Relaxed structures: AlP0.5625Sb0.4375/MgS0.625Te0.375 on InP(110)

Each layer is strained to the substrate's lattice, and an alloy is one quasirandom cell.

A superlattice of the two layers (Al32Mg32P18S20Sb14Te12), relaxed in r2SCAN:
128
Lattice="8.3226 0 0 0 11.77 0 0 0 33.0754" pbc="T T T"
Sb 6.263 10.443 0.954
Al 0.151 0.138 1.091
Al 4.015 0.115 1.087
P 2.07 4.534 1.095
P 6.263 4.543 1.072
Al 0.019 5.848 1.067
P 2.068 10.49 1.065
Al 4.157 5.762 1.205
Al 2.095 8.871 2.85
P 0.046 1.726 2.875
P 4.125 1.715 2.917
Al 6.252 2.984 2.866
P 0.052 7.44 2.875
P 4.112 7.44 2.904
Al 6.23 8.707 2.948
Al 2.081 3.101 2.992
Al 8.321 0.294 4.779
Al 0.181 5.98 4.812
Al 3.993 6.024 4.819
P 2.113 4.528 4.946
Sb 6.201 10.501 4.908
Al 4.151 0.44 4.975
Sb 6.222 4.555 4.98
Sb 2.112 10.505 4.959
Sb 0.027 1.699 7.029
Al 2.196 3.254 7.035
Sb 0.066 7.439 7.033
Sb 4.103 7.448 7.049
Al 6.249 8.967 7.019
P 4.1 1.729 7.07
Al 6.09 3.116 7.207
Al 2.081 9.146 7.22
Al 4.012 0.271 9.063
P 2.1 4.533 9.099
P 6.217 4.53 9.13
Sb 6.224 10.497 9.133
Al 0.164 0.146 9.18
Al 0.009 5.844 9.16
Al 4.151 5.858 9.173
P 2.114 10.511 9.159
Al 6.237 2.961 10.925
Al 2.108 8.839 10.923
P 0.047 1.722 10.97
P 4.116 1.72 10.988
Al 2.088 3.095 11.029
P 0.052 7.419 10.996
P 4.11 7.425 10.966
Al 6.219 8.676 11.061
Al 0.002 0.28 12.855
Al 0.178 6.006 12.939
Al 3.991 6.028 12.879
Al 4.145 0.42 13.016
P 2.101 4.543 12.985
Sb 6.229 4.573 13.03
Sb 2.108 10.484 13.034
Sb 6.205 10.488 13.023
Al 2.173 3.142 14.98
Sb 0.035 1.616 15.112
P 4.102 1.724 15.056
Sb 4.104 7.398 15.121
Al 6.249 8.888 15.092
Al 6.119 2.998 15.157
Sb 0.054 7.377 15.21
Al 2.072 9.04 15.253
Mg 3.962 0.195 17.131
S 2.074 4.189 17.125
Mg 4.161 5.498 17.098
S 6.239 4.165 17.182
S 2.112 10.281 17.227
Mg 0.184 0.022 17.346
Mg 0.001 5.603 17.331
Te 6.2 10.302 17.312
Mg 6.24 2.626 19.11
Mg 1.916 8.686 19.122
S 0.073 1.46 19.324
S 4.082 1.452 19.28
Mg 2.077 2.871 19.277
Te 4.104 7.067 19.314
S 0.079 7.049 19.382
Mg 6.426 8.486 19.37
Te 6.342 4.098 21.442
Te 2.038 10.23 21.42
Te 6.266 10.283 21.44
Mg 4.126 0.232 21.462
Mg 0.017 0.29 21.493
S 1.996 4.095 21.456
Mg 3.986 5.456 21.486
Mg 0.209 5.799 21.528
Mg 6.428 8.531 23.545
Mg 2.054 2.842 23.607
Te 4.102 7.095 23.642
S 0.068 1.414 23.68
S 4.091 1.429 23.659
S 0.072 7.079 23.665
Mg 1.903 8.739 23.742
Mg 6.26 2.635 23.769
Mg 0.179 0.04 25.718
S 6.317 4.143 25.692
S 2.013 4.158 25.698
Mg 4.168 5.328 25.717
Mg 0.012 5.631 25.716
S 2.037 10.236 25.683
Te 6.268 10.241 25.67
Mg 3.967 11.765 25.706
Mg 6.26 2.629 27.607
Mg 1.903 8.725 27.613
S 0.067 1.421 27.749
S 4.089 1.437 27.745
Mg 2.052 2.846 27.789
S 0.074 7.063 27.78
Te 4.102 7.081 27.808
Mg 6.429 8.52 27.788
Te 6.267 10.309 29.848
S 1.997 4.081 29.948
Te 6.341 4.07 29.94
Mg 0.202 5.781 29.941
Te 2.032 10.271 29.887
Mg 4.133 0.25 29.956
Mg 0.005 0.319 29.965
Mg 3.99 5.442 29.973
Mg 6.448 8.628 32.004
S 0.076 7.099 32.105
Te 4.101 7.188 32.073
S 0.067 1.449 32.208
S 4.09 1.449 32.196
Mg 2.065 2.952 32.183
Mg 1.883 8.851 32.241
Mg 6.247 2.757 32.367
